Relaxed structures from a DFT study of these cases:
- a Ga vacancy near the interface of amorphous Al2O3 on amorphous InGaZnO4
- a Ga vacancy with added H near the interface of amorphous Al2O3 on amorphous InGaZnO4

They can include metastable forms and reference structures, such as a clean host or a free molecule. Learned potentials proposed many of the starting structures, and made any amorphous part.

A periodic cell (Al52Ga19In20O158Zn20, charge -1), relaxed in r2SCAN:
269
Lattice="11 0 0 0 11 0 0 0 25.6374" pbc="T T T"
O 7.572 9.479 0.236
O 0.28 9.905 0.242
Ga 8.261 3.72 0.288
In 2.556 3.916 0.49
Zn 6.844 0.23 0.617
O 5.697 7.154 0.631
Zn 3.627 0.484 0.705
O 8.946 5.303 1.027
Ga 5.674 5.274 1.094
In 10.929 6.116 1.116
In 3.569 7.493 1.102
O 1.373 7.687 1.108
In 9.408 9.083 1.09
O 5.876 3.217 1.175
O 3.818 5.367 1.301
O 3.087 2.178 1.612
O 9.035 2.633 1.58
Zn 10.936 2.858 1.643
O 3.354 9.721 1.576
O 0.408 0.952 1.735
Zn 1.488 9.608 1.838
O 5.567 0.31 2.122
O 0.886 4.441 2.152
O 9.666 7.465 2.5
Ga 5.777 2.062 2.56
O 8.859 10.478 2.619
O 6.391 5.529 2.878
Zn 8.424 5.747 2.888
Ga 10.441 0.263 3.128
O 4.364 7.667 3.104
Ga 2.863 1.951 3.403
Zn 8.789 2.791 3.491
O 0.464 9.674 3.503
In 4.365 9.863 3.462
O 1.157 6.692 3.683
O 7.118 1.915 3.831
O 4.601 2.639 3.894
Ga 1.337 4.831 3.928
Ga 10.785 7.902 3.914
Zn 5.028 4.655 4.038
O 2.913 0.281 4.111
O 9.251 4.502 4.191
O 1.646 2.937 4.313
In 6.081 7.349 4.334
O 6.214 9.422 4.301
O 10.03 1.466 4.42
Zn 2.959 7.091 4.354
In 7.65 10.906 4.445
O 3.212 5.133 4.556
O 7.942 6.907 5.083
Zn 1.676 10.028 5.061
O 3.154 8.812 5.169
Ga 5.714 2.306 5.52
Zn 0.033 2.729 5.587
O 6.185 4.117 5.576
O 10.659 8.024 5.686
O 0.756 4.773 5.793
In 8.312 4.989 5.948
O 8.925 10.13 5.894
O 6.611 0.832 6.095
O 5.104 6.766 6.147
In 2.692 3.871 6.234
O 4.078 2.224 6.529
Zn 0.4 6.474 6.627
In 8.765 8.175 6.71
O 1.024 10.55 6.824
Zn 2.723 0.754 7.064
O 1.415 2.386 7.086
O 9.69 2.447 7.112
In 3.932 8.178 7.089
In 9.998 0.303 7.218
O 9.542 6.198 7.347
Zn 5.692 5.312 7.358
O 1.899 7.503 7.436
O 4.207 10.289 7.402
O 7.483 4.494 7.81
O 3.863 4.436 7.914
O 7.055 8.714 7.893
In 6.38 10.742 7.86
Ga 1.086 9.031 8.001
Ga 4.292 2.602 8.463
In 8.019 2.562 8.515
O 10.294 8.852 8.471
O 8.342 0.339 8.561
O 6.016 1.968 8.578
In 0.23 2.988 8.721
O 3.199 1.154 9.034
Zn 8.719 5.502 8.995
O 4.347 8.345 9.229
O 10.822 0.959 9.316
O 5.626 5.949 9.31
Ga 3.862 10.216 9.311
O 2.013 9.721 9.43
O 9.482 3.79 9.63
Ga 3.999 5.202 9.681
In 6.373 7.888 9.752
Zn 1.539 0.469 10.008
O 1.615 3.803 9.983
O 5.566 10.655 9.952
O 8.312 7.07 10.073
Ga 9.951 8.008 10.06
O 4.37 3.394 10.271
In 9.226 0.25 10.534
Zn 5.888 1.573 10.549
O 2.74 6.231 10.476
O 7.853 1.831 10.698
Zn 3.615 7.812 11.034
O 10.647 6.654 11.054
Ga 2.813 2.942 11.194
O 9.795 9.429 11.287
O 2.023 1.36 11.603
In 1.166 5.306 11.578
In 9.143 3.083 11.696
O 6.257 8.591 11.758
O 3.418 9.573 11.805
Zn 8.857 6.403 11.986
Zn 5.257 10.303 12.117
O 5.114 1.288 12.269
O 10.962 3.644 12.319
O 8.149 4.734 12.423
O 10.021 1.037 12.522
O 2.775 4.148 12.558
O 4.44 6.886 12.729
Ga 0.844 1.271 12.97
Ga 9.918 9.03 13.106
Zn 4.261 4.993 13.335
O 8.496 7.803 13.315
Ga 2.381 9.249 13.264
O 0.654 8.345 13.424
O 3.242 7.336 13.493
Ga 5.873 2.145 13.64
Ga 6.678 8.347 13.556
O 7.746 2.29 13.743
O 0.561 5.631 13.662
O 5.845 3.986 13.861
O 1.502 10.807 13.884
Al 7.727 4.159 14.033
O 6.31 10.132 13.989
Al 0.064 4.015 14.108
O 0.819 2.416 14.363
Al 0.674 7.03 14.627
O 9.584 10.066 14.584
In 9.267 1.172 14.764
O 9.412 3.814 14.848
O 7.488 5.633 15.04
O 3.107 9.256 15.062
O 5.753 7.623 15.193
O 5.329 1.493 15.326
Al 3.678 7.545 15.346
O 4.109 5.726 15.35
Al 6.185 10.93 15.549
O 10.243 7.3 15.607
Al 1.929 10.469 15.61
O 1.991 6.817 15.729
O 3.053 3.41 15.792
Al 5.824 5.739 15.769
O 0.67 4.276 16.032
Al 8.677 6.551 16.03
Al 9.848 9.04 16.035
Al 1.389 2.526 16.079
Al 2.462 5.076 16.057
O 7.803 0.366 16.17
O 2.244 1.013 16.304
Al 4.587 2.777 16.38
O 8.219 8.298 16.361
O 0.487 9.699 16.378
O 10.507 1.899 16.518
Al 9.79 3.6 16.675
O 5.752 4.122 16.694
O 5.531 9.792 16.735
Al 6.524 8.259 16.868
O 8.06 2.851 17.241
O 8.937 5.191 17.178
O 6.644 6.414 17.344
O 3.964 7.706 17.279
Al 7.265 4.385 17.583
Al 7.876 1.179 17.742
O 2.749 10.193 17.71
O 2.507 5.237 17.834
Al 4.221 9.352 17.831
O 4.293 1.972 17.908
O 1.535 2.612 18.044
Al 2.632 1.08 18.136
Al 1.004 9.613 18.085
Al 2.735 6.904 18.313
O 10.314 3.551 18.493
O 6.473 0.553 18.625
Al 10.866 1.814 18.609
Al 1.145 4.334 18.637
O 1.377 7.971 18.554
O 10.202 9.13 18.567
O 9.298 0.838 18.74
O 6.718 8.538 18.669
O 0.866 0.24 18.821
O 0.111 5.781 18.884
Al 7.191 6.829 19.114
Al 9.444 5.085 19.201
O 7.46 4.778 19.302
O 8.931 6.875 19.318
Al 10.691 7.473 19.267
Al 5.119 1.546 19.449
O 4.548 9.375 19.626
Al 9.475 10.333 19.646
Al 6.375 9.997 19.771
O 3.336 0.929 19.873
O 3.456 6.762 19.928
O 1.873 4.263 20.332
O 5.947 6.422 20.328
O 0.434 1.945 20.433
O 5.996 2.833 20.42
O 7.986 10.177 20.489
Al 0.96 0.232 20.714
Al 4.835 7.787 20.737
Al 6.157 4.654 20.763
O 2.053 9.784 20.829
O 5.567 0.386 20.86
O 9.761 4.737 20.928
Al 3.742 10.506 20.919
Al 2.944 5.498 21.041
O 0.1 7.505 20.998
O 10.428 10.411 21.086
O 6.189 8.803 21.45
Al 1.296 3.016 21.466
O 4.372 4.591 21.603
Al 6.595 1.689 21.793
Al 0.046 5.805 21.804
Al 1.659 8.196 21.767
O 3.6 8.254 22.003
O 1.817 6.295 22.141
Al 7.592 9.624 22.118
O 8.268 2.346 22.222
O 7.191 4.874 22.278
Al 8.872 4.203 22.377
O 1.007 0.493 22.531
O 2.69 2.474 22.492
O 0.423 3.986 22.622
O 3.857 10.94 22.723
Al 4.138 3.4 22.899
Al 10.606 10.259 22.872
O 6.986 0.112 22.98
O 9.053 9.082 22.976
O 5.616 2.45 23.086
O 9.777 5.955 23.08
Al 2.477 0.87 23.316
O 0.767 8.877 23.27
O 5.019 6.437 23.557
Al 4.136 7.902 23.631
Al 6.57 5.758 23.698
Al 5.343 10.815 23.689
Al 8.7 1.716 23.846
Al 9.264 7.472 23.76
O 9.996 0.527 24.175
O 9.307 3.534 24.179
O 7.568 7.166 24.188
O 5.361 9.12 24.241
Al 0.092 3.914 24.319
O 4.05 3.49 24.667
O 2.824 8.031 24.76
O 2.176 0.524 24.977
Al 5.707 2.666 24.988
Al 1.043 8.392 25.009
O 5.174 0.834 25.127
O 7.486 1.946 25.14
O 6.664 4.584 25.063
O 0.993 5.132 25.186
O 10.251 7.676 25.219
Al 6.554 8.218 25.208
O 0.578 2.56 25.336
Al 0.468 0.73 25.513

A periodic cell (Al52Ga19In20O158Zn20, charge +3), relaxed in HSE06:
269
Lattice="11 0 0 0 11 0 0 0 25.6374" pbc="T T T"
O 7.558 9.501 0.239
O 0.242 9.927 0.243
Ga 8.307 3.746 0.293
In 2.585 3.959 0.517
O 5.667 7.217 0.605
Zn 6.869 0.255 0.665
Zn 3.525 0.561 0.686
Ga 5.695 5.337 1.034
In 9.389 9.094 1.028
O 8.981 5.304 1.096
In 10.939 6.146 1.086
In 3.568 7.526 1.087
O 1.389 7.729 1.115
O 5.818 3.261 1.161
O 3.843 5.4 1.339
O 9.098 2.656 1.597
Zn 10.997 2.912 1.623
O 0.407 0.978 1.746
O 3.089 2.198 1.724
Zn 1.427 9.644 1.827
O 3.284 9.94 1.76
O 0.925 4.517 2.144
O 5.785 0.324 2.359
Ga 5.691 2.147 2.542
O 9.636 7.538 2.471
O 8.803 10.552 2.532
O 6.383 5.613 2.825
Zn 8.449 5.788 2.941
Ga 10.368 0.316 3.077
O 4.304 7.752 3.066
Ga 2.786 2.022 3.516
Zn 8.796 2.877 3.467
O 0.394 9.742 3.509
In 4.211 9.93 3.621
O 1.056 6.752 3.713
O 7.084 2.153 3.769
O 4.54 2.732 3.92
Zn 4.928 4.76 3.861
Ga 1.32 4.906 3.933
Ga 10.706 7.977 3.895
In 7.354 0.002 4.07
Zn 2.88 7.146 4.223
In 6.069 7.402 4.202
O 1.525 3.039 4.309
O 9.329 4.499 4.297
O 10.038 1.398 4.527
O 6.032 9.462 4.453
O 2.897 0.497 4.574
O 3.179 5.21 4.575
O 7.929 6.881 4.95
O 2.983 8.846 5.126
Zn 1.507 10.051 5.107
Ga 5.717 2.526 5.432
O 6.2 4.307 5.446
Zn 0.002 3.037 5.589
O 10.534 8.178 5.679
O 8.453 10.128 5.734
O 0.776 4.953 5.847
O 6.575 1.038 5.905
In 8.267 5.006 5.977
O 5.178 6.93 6.051
In 2.68 4.178 6.415
In 9.802 0.513 6.509
In 8.62 8.159 6.543
Zn 0.289 6.624 6.647
O 4.214 2.624 6.716
Zn 2.701 1.012 6.754
O 0.813 10.696 6.815
O 9.678 2.635 7.04
In 3.793 8.123 6.958
O 1.482 2.578 7.104
Zn 5.58 5.313 7.067
O 4.471 10.212 7.238
In 6.609 10.599 7.295
O 9.401 6.272 7.367
O 1.729 7.713 7.451
O 3.773 5.268 7.823
O 7.275 4.523 7.853
O 7.138 8.709 7.934
Ga 0.927 9.24 8.029
O 8.471 0.423 8.16
In 8.003 2.549 8.512
Ga 4.473 2.375 8.552
O 6.118 1.643 8.749
In 0.165 2.993 8.714
O 10.224 9.037 8.739
O 3.3 0.97 8.864
Zn 8.617 5.496 9.034
O 4.283 8.227 9.033
Ga 4.057 10.199 9.048
O 2.12 9.705 9.415
O 0.019 1.094 9.526
O 9.374 3.749 9.629
Ga 3.577 5.259 9.644
In 6.255 8.094 9.757
O 1.581 3.896 9.93
Zn 1.73 0.493 10.037
O 4.182 3.478 9.996
In 9.426 10.936 9.965
O 8.075 7.105 10.124
O 5.338 6.053 10.174
Ga 9.772 7.955 10.153
O 5.553 10.162 10.257
O 2.421 6.355 10.508
Zn 2.883 8.139 10.476
Zn 6.254 1.014 10.633
O 8.129 1.449 10.624
O 10.398 6.508 11.003
Ga 2.76 3.006 11.142
O 9.668 9.417 11.344
O 5.582 5.79 11.535
In 0.974 5.281 11.577
O 2.166 1.38 11.667
In 9.18 2.779 11.784
Zn 8.656 6.272 12.021
O 3.298 9.266 11.989
O 5.223 1.185 12.237
O 5.904 7.929 12.175
O 10.97 3.555 12.32
O 5.012 6.82 12.26
O 2.828 4.292 12.408
O 8.189 4.516 12.424
Zn 4.937 10.238 12.355
O 10.142 1.003 12.84
Ga 0.943 1.33 13.047
Ga 9.835 9.085 13.161
O 8.457 7.798 13.286
Ga 2.15 9.29 13.34
O 0.575 8.302 13.42
Ga 5.958 2.016 13.649
O 0.475 5.622 13.648
O 7.799 2.188 13.75
Zn 4.009 4.385 13.816
Ga 6.791 8.299 13.886
O 5.849 3.839 13.95
O 6.259 10.065 13.994
O 1.59 10.871 14.015
Al 0.063 3.986 14.117
Al 7.753 4.065 14.061
O 1.083 2.561 14.347
Al 0.594 6.994 14.655
O 9.573 9.956 14.727
In 9.318 1.067 14.829
O 9.438 3.766 14.881
O 7.501 5.613 15.01
O 3.145 9.099 14.951
O 5.329 1.415 15.329
O 4.155 5.772 15.301
O 5.745 7.595 15.301
O 2.046 6.782 15.575
Al 3.727 7.533 15.575
Al 6.194 10.879 15.597
O 3.181 3.479 15.716
O 10.25 7.239 15.727
Al 2.088 10.437 15.726
Al 5.872 5.698 15.806
Al 1.422 2.523 16.093
O 0.725 4.287 16.063
Al 2.428 5.08 16.103
Al 8.661 6.495 16.096
O 7.796 0.327 16.194
Al 9.901 8.982 16.219
O 2.354 1.05 16.315
O 8.198 8.253 16.34
Al 4.651 2.735 16.399
O 0.6 9.63 16.358
O 10.579 1.884 16.473
Al 9.791 3.546 16.7
O 5.789 4.101 16.713
O 5.539 9.728 16.763
Al 6.561 8.222 16.97
O 8.927 5.121 17.199
O 8.078 2.791 17.27
O 6.678 6.384 17.368
O 3.949 7.681 17.377
Al 7.285 4.315 17.642
O 2.804 10.151 17.598
Al 7.883 1.125 17.775
O 4.341 1.985 17.936
O 2.522 5.259 17.851
Al 4.269 9.336 17.921
O 1.583 2.62 18.034
Al 1.053 9.593 18.071
Al 2.684 1.1 18.152
Al 2.742 6.882 18.448
O 10.181 9.104 18.421
O 10.343 3.514 18.496
Al 10.909 1.786 18.618
O 1.393 7.968 18.591
O 6.481 0.507 18.653
O 9.349 0.786 18.702
Al 1.158 4.319 18.657
O 6.729 8.497 18.729
O 0.937 0.219 18.786
O 0.123 5.761 18.86
Al 9.465 5.059 19.213
Al 7.208 6.773 19.169
O 7.471 4.761 19.339
O 8.952 6.855 19.295
Al 10.701 7.441 19.258
Al 5.148 1.517 19.487
Al 9.487 10.285 19.615
O 4.565 9.35 19.675
Al 6.393 9.968 19.84
O 3.386 0.876 19.856
O 3.479 6.738 20.018
O 0.479 1.917 20.405
O 1.877 4.266 20.352
O 5.96 6.395 20.374
O 6.004 2.816 20.459
O 8.021 10.171 20.503
Al 0.988 0.204 20.698
Al 6.156 4.63 20.819
Al 4.871 7.763 20.816
O 2.08 9.775 20.827
O 5.593 0.368 20.9
O 9.777 4.734 20.933
O 0.118 7.49 20.98
O 10.474 10.345 21.027
Al 3.767 10.478 20.971
Al 2.95 5.472 21.119
Al 1.286 3.005 21.472
O 6.227 8.804 21.468
O 4.38 4.566 21.664
Al 6.615 1.688 21.828
Al 0.056 5.802 21.813
Al 1.667 8.194 21.773
O 3.614 8.301 22.025
Al 7.612 9.649 22.148
O 1.817 6.305 22.176
O 8.272 2.37 22.251
O 7.197 4.87 22.312
Al 8.889 4.221 22.397
O 0.989 0.488 22.504
O 2.673 2.465 22.502
O 0.417 3.981 22.623
Al 10.613 10.257 22.846
O 3.862 10.969 22.758
Al 4.131 3.356 22.929
O 7.016 0.138 23.015
O 9.08 9.101 22.98
O 5.597 2.385 23.135
O 9.779 5.958 23.075
Al 2.448 0.862 23.307
O 0.779 8.884 23.266
O 5.048 6.513 23.545
Al 6.583 5.796 23.702
Al 9.284 7.482 23.748
Al 4.154 7.973 23.652
Al 5.356 10.894 23.726
Al 8.697 1.734 23.866
O 10.002 0.55 24.168
O 9.326 3.553 24.21
O 7.589 7.199 24.191
O 5.375 9.186 24.237
Al 0.117 3.922 24.323
O 4.047 3.485 24.692
O 2.851 8.119 24.799
O 2.131 0.522 24.965
Al 5.71 2.673 25.022
Al 1.048 8.429 25.004
O 6.686 4.642 25.09
O 5.182 0.839 25.238
O 7.495 1.989 25.176
O 1.019 5.136 25.194
O 10.276 7.68 25.208
Al 6.552 8.256 25.179
O 0.601 2.576 25.346
Al 0.427 0.753 25.497

A periodic cell (Al52Ga19In20O158Zn20, charge +2, net moment 3 μB), relaxed in HSE06:
269
Lattice="11 0 0 0 11 0 0 0 25.6374" pbc="T T T"
O 7.572 9.482 0.226
O 0.247 9.918 0.244
Ga 8.281 3.744 0.306
In 2.574 3.949 0.488
O 5.678 7.194 0.614
Zn 6.899 0.238 0.671
Zn 3.537 0.53 0.661
Ga 5.676 5.317 1.065
O 8.971 5.305 1.089
In 10.933 6.14 1.11
In 3.563 7.521 1.07
O 1.375 7.714 1.108
In 9.393 9.083 1.054
O 5.847 3.233 1.179
O 3.824 5.396 1.288
O 3.068 2.198 1.634
O 9.047 2.665 1.627
Zn 10.95 2.891 1.61
O 3.317 9.829 1.624
O 0.383 0.971 1.741
Zn 1.443 9.634 1.834
O 0.892 4.476 2.151
O 5.795 0.288 2.337
O 9.616 7.521 2.504
O 8.789 10.565 2.513
Ga 5.755 2.105 2.562
O 6.369 5.566 2.864
Zn 8.43 5.771 2.939
Ga 10.357 0.302 3.09
O 4.292 7.7 3.062
Ga 2.804 1.991 3.419
Zn 8.777 2.849 3.513
O 0.379 9.722 3.491
In 4.235 9.88 3.512
O 1.05 6.731 3.681
O 7.091 2.064 3.853
O 4.558 2.672 3.889
Ga 1.325 4.892 3.91
Ga 10.709 7.966 3.922
Zn 4.98 4.674 3.961
In 7.365 10.906 4.143
O 2.87 0.364 4.223
Zn 2.871 7.114 4.24
O 1.616 3.011 4.338
O 9.259 4.508 4.309
In 5.999 7.337 4.278
O 6.016 9.387 4.418
O 10.077 1.441 4.513
O 3.188 5.176 4.529
O 7.849 6.88 5.053
O 2.965 8.823 5.097
Zn 1.554 10.109 5.055
Ga 5.687 2.385 5.474
Zn 10.975 3.022 5.575
O 6.137 4.196 5.574
O 8.673 10.096 5.599
O 10.555 8.108 5.704
O 0.787 4.903 5.814
O 6.523 0.86 5.956
In 8.225 5.009 6.013
O 5.014 6.848 6.11
In 2.676 3.932 6.217
In 9.791 0.537 6.526
O 4.102 2.329 6.585
In 8.621 8.208 6.58
Zn 0.301 6.565 6.657
O 0.832 10.676 6.795
Zn 2.67 0.892 6.979
O 9.633 2.647 7.034
In 3.761 8.225 6.955
O 1.392 2.485 7.099
O 4.144 10.331 7.229
Zn 5.567 5.368 7.252
O 9.428 6.281 7.376
O 1.74 7.67 7.507
In 6.437 10.735 7.63
O 3.81 4.53 7.89
O 7.319 4.576 7.902
O 7.094 8.773 7.92
Ga 0.903 9.215 7.998
O 8.436 0.453 8.177
Ga 4.363 2.646 8.497
In 8.018 2.615 8.521
O 6.051 1.914 8.666
In 0.191 3.01 8.73
O 10.201 9.041 8.712
O 3.268 1.152 9.02
Zn 8.664 5.534 9.042
O 4.281 8.306 9.064
Ga 3.925 10.322 9.072
O 5.281 6.236 9.287
O 2.066 9.753 9.414
O 10.953 1.123 9.566
O 9.431 3.783 9.643
Ga 3.63 5.21 9.634
In 6.301 8.189 9.847
O 5.667 10.43 9.756
O 1.647 3.876 9.954
In 9.347 10.972 9.999
Zn 1.654 0.527 10.097
O 8.119 7.096 10.144
Ga 9.791 7.969 10.146
O 4.304 3.524 10.216
O 2.542 6.333 10.536
Zn 2.888 8.154 10.475
Zn 6.12 1.225 10.551
O 8.055 1.524 10.609
O 10.485 6.549 11.006
Ga 2.815 2.989 11.201
O 9.683 9.437 11.335
In 1.022 5.267 11.577
O 2.158 1.381 11.714
In 9.187 2.793 11.769
O 5.762 5.705 11.868
O 6.089 8.566 11.932
O 3.286 9.354 11.929
Zn 8.749 6.27 12.038
O 5.225 1.131 12.23
O 10.973 3.562 12.323
O 8.205 4.524 12.434
Zn 5.059 10.184 12.353
O 2.764 4.241 12.512
O 4.895 6.214 12.51
O 10.127 1.017 12.83
Ga 0.924 1.349 13.065
Ga 9.842 9.075 13.149
O 8.49 7.768 13.318
Ga 2.174 9.348 13.312
O 0.606 8.329 13.396
O 0.453 5.64 13.634
Ga 5.973 1.947 13.657
Ga 6.768 8.413 13.662
O 7.806 2.177 13.765
O 5.839 3.778 13.934
Zn 3.975 4.284 13.904
O 1.569 10.888 14.035
Al 0.061 4.002 14.114
Al 7.744 4.044 14.062
O 6.339 10.162 14.089
O 1.059 2.567 14.373
Al 0.622 7.018 14.621
O 9.59 9.965 14.71
In 9.322 1.069 14.834
O 9.442 3.768 14.887
O 3.151 9.121 14.933
O 7.504 5.586 15.011
O 5.769 7.627 15.219
O 4.163 5.778 15.321
O 5.352 1.431 15.373
O 2.066 6.799 15.546
Al 3.759 7.553 15.547
O 3.186 3.486 15.734
O 10.278 7.253 15.692
Al 2.088 10.445 15.73
Al 6.234 10.911 15.668
Al 5.881 5.737 15.789
Al 8.686 6.508 16.041
Al 1.415 2.535 16.111
O 0.735 4.307 16.071
Al 2.436 5.105 16.106
O 7.847 0.341 16.248
Al 9.912 8.986 16.189
O 2.348 1.06 16.327
Al 4.671 2.754 16.418
O 8.243 8.247 16.38
O 0.599 9.641 16.371
O 10.58 1.899 16.499
Al 9.792 3.566 16.704
O 5.794 4.125 16.705
O 5.546 9.737 16.78
Al 6.58 8.238 16.928
O 8.938 5.157 17.188
O 8.085 2.823 17.282
O 6.66 6.407 17.355
O 3.95 7.692 17.36
Al 7.291 4.358 17.621
O 2.81 10.158 17.602
Al 7.906 1.164 17.807
O 2.52 5.276 17.853
Al 4.274 9.336 17.92
O 4.34 2.007 17.95
O 1.588 2.638 18.045
Al 1.054 9.604 18.084
Al 2.686 1.11 18.159
Al 2.752 6.898 18.441
O 10.348 3.538 18.5
O 10.202 9.121 18.462
Al 10.917 1.807 18.624
O 1.403 7.979 18.598
O 6.489 0.53 18.654
O 9.36 0.818 18.742
Al 1.155 4.34 18.657
O 6.729 8.513 18.712
O 0.947 0.235 18.793
O 0.122 5.782 18.869
Al 9.463 5.082 19.216
Al 7.208 6.798 19.154
O 7.474 4.78 19.325
O 8.951 6.872 19.315
Al 10.702 7.461 19.27
Al 5.152 1.528 19.492
Al 9.494 10.301 19.63
O 4.566 9.355 19.675
Al 6.397 9.974 19.83
O 3.391 0.883 19.862
O 3.487 6.744 20.012
O 0.484 1.93 20.412
O 1.876 4.279 20.354
O 5.967 6.405 20.366
O 6.016 2.822 20.459
O 8.021 10.176 20.503
Al 0.99 0.216 20.706
Al 6.165 4.64 20.809
Al 4.875 7.769 20.811
O 2.08 9.782 20.832
O 5.597 0.371 20.896
O 9.777 4.74 20.935
O 0.122 7.497 20.991
O 10.474 10.361 21.043
Al 3.77 10.481 20.971
Al 2.956 5.48 21.115
Al 1.293 3.016 21.476
O 6.229 8.807 21.463
O 4.385 4.567 21.651
Al 6.621 1.686 21.829
Al 0.059 5.807 21.816
Al 1.669 8.201 21.781
O 3.618 8.304 22.021
Al 7.615 9.645 22.145
O 8.279 2.365 22.247
O 1.823 6.309 22.175
O 7.197 4.87 22.311
Al 8.888 4.223 22.398
O 0.994 0.496 22.508
O 2.683 2.471 22.496
O 0.419 3.986 22.628
O 3.868 10.97 22.758
Al 4.146 3.358 22.922
Al 10.614 10.26 22.855
O 7.014 0.129 23.011
O 9.079 9.093 22.978
O 5.61 2.39 23.131
O 9.782 5.959 23.079
Al 2.455 0.869 23.306
O 0.775 8.888 23.27
O 5.043 6.497 23.534
Al 4.15 7.956 23.647
Al 6.576 5.781 23.71
Al 5.361 10.874 23.727
Al 9.277 7.479 23.756
Al 8.702 1.736 23.865
O 9.998 0.542 24.165
O 9.311 3.557 24.206
O 7.582 7.185 24.188
O 5.371 9.166 24.242
Al 0.098 3.923 24.325
O 4.056 3.476 24.682
O 2.832 8.079 24.773
O 2.126 0.525 24.956
Al 5.713 2.66 25.027
Al 1.039 8.416 25.009
O 6.671 4.626 25.097
O 5.194 0.827 25.227
O 7.501 1.975 25.173
O 1.001 5.128 25.202
O 10.265 7.675 25.215
Al 6.553 8.239 25.188
O 0.567 2.567 25.337
Al 0.425 0.742 25.5
